Relaxed structures: Si0.375Ge0.625/Si on Ge(110)

Each layer is strained to the substrate's lattice, and an alloy is one quasirandom cell.

A superlattice of the two layers (Ge40Si88), relaxed in r2SCAN:
128
Lattice="7.9903 0 0 0 11.3 0 0 0 30.7412" pbc="T T T"
Si 3.999 0.018 0.942
Ge 1.998 4.226 0.943
Ge 0 5.675 0.944
Ge 5.993 9.926 0.925
Si 7.987 0.02 0.954
Ge 5.993 4.212 0.989
Ge 3.996 5.676 0.955
Ge 1.998 9.914 0.974
Ge 4.029 1.384 2.929
Ge 7.957 1.386 2.947
Ge 2 2.792 2.928
Ge 0.027 7.112 2.929
Ge 3.97 7.112 2.948
Si 5.991 2.818 2.958
Si 1.996 8.525 2.957
Ge 5.995 8.533 2.951
Ge 1.997 4.208 4.917
Si 5.992 4.213 4.862
Ge 4.02 5.631 4.913
Ge 7.966 5.615 4.869
Si 1.999 9.923 4.863
Si 5.992 9.947 4.896
Si 0.004 11.274 4.917
Si 3.992 11.261 4.877
Si 0.027 1.386 6.83
Ge 3.967 1.387 6.824
Si 1.971 2.768 6.836
Ge 6.021 2.789 6.808
Si 4.003 7.079 6.828
Ge 7.981 7.082 6.821
Ge 2.027 8.485 6.805
Ge 5.963 8.493 6.81
Si 0.001 0.022 8.767
Si 3.996 0.008 8.793
Ge 1.997 4.21 8.763
Ge 5.992 4.219 8.816
Ge 0.004 5.652 8.8
Ge 3.991 5.669 8.772
Ge 1.999 9.925 8.814
Ge 5.993 9.949 8.783
Ge 4.028 1.389 10.759
Ge 7.959 1.39 10.758
Ge 2.002 2.792 10.759
Si 5.989 2.815 10.775
Ge 0.029 7.11 10.767
Ge 3.967 7.109 10.767
Si 1.995 8.521 10.779
Ge 5.997 8.526 10.782
Ge 1.997 4.209 12.746
Si 5.992 4.213 12.676
Ge 4.02 5.634 12.734
Ge 7.965 5.618 12.707
Si 1.999 9.917 12.687
Si 5.992 9.938 12.732
Si 0.004 11.276 12.729
Si 3.993 11.261 12.703
Si 0.025 1.387 14.645
Ge 6.021 2.809 14.638
Ge 2.026 8.484 14.64
Ge 3.969 1.388 14.652
Si 1.97 2.787 14.684
Si 4.002 7.056 14.674
Ge 7.982 7.059 14.682
Ge 5.962 8.495 14.665
Si 1.995 4.238 16.567
Si 5.993 4.259 16.578
Si 0.003 5.609 16.603
Si 3.991 5.624 16.562
Si 1.999 9.914 16.591
Si 5.991 9.925 16.602
Si 0.003 11.285 16.566
Si 3.992 11.271 16.606
Si 0.001 1.434 18.451
Si 3.994 1.434 18.468
Si 1.999 2.808 18.462
Si 5.991 2.808 18.457
Si 0.002 7.073 18.468
Si 3.993 7.074 18.45
Si 1.996 8.451 18.459
Si 5.994 8.451 18.46
Si 1.997 4.255 20.346
Si 5.993 4.253 20.346
Si 3.995 5.634 20.343
Si 1.997 9.901 20.344
Si 5.993 9.899 20.345
Si 3.996 11.281 20.348
Si 7.989 11.282 20.338
Si 0 5.632 20.353
Si 0 1.425 22.231
Si 3.995 1.425 22.236
Si 1.998 2.806 22.23
Si 5.992 2.806 22.233
Si 0 7.078 22.236
Si 3.995 7.078 22.23
Si 1.997 8.459 22.235
Si 5.993 8.458 22.234
Si 1.998 4.252 24.117
Si 5.993 4.252 24.122
Si 0 5.632 24.12
Si 3.995 5.632 24.117
Si 1.998 9.902 24.124
Si 5.993 9.902 24.12
Si 0 11.283 24.123
Si 3.995 11.283 24.126
Si 0 1.43 26.013
Si 3.995 1.429 26.013
Si 1.998 2.809 26.005
Si 5.993 2.81 26.014
Si 0 7.075 26.006
Si 3.996 7.074 26.006
Si 1.997 8.455 26.011
Si 5.993 8.455 26.004
Si 1.998 4.254 27.891
Si 5.993 4.252 27.905
Si 0 5.629 27.891
Si 3.995 5.63 27.894
Si 1.998 9.907 27.895
Si 5.993 9.908 27.883
Si 0 11.28 27.899
Si 3.995 11.279 27.897
Si -0.001 7.102 29.748
Si 0.002 1.426 29.787
Si 3.994 1.426 29.781
Si 1.998 2.787 29.755
Si 5.992 2.787 29.778
Si 3.996 7.102 29.755
Si 1.997 8.46 29.772
Si 5.993 8.455 29.751
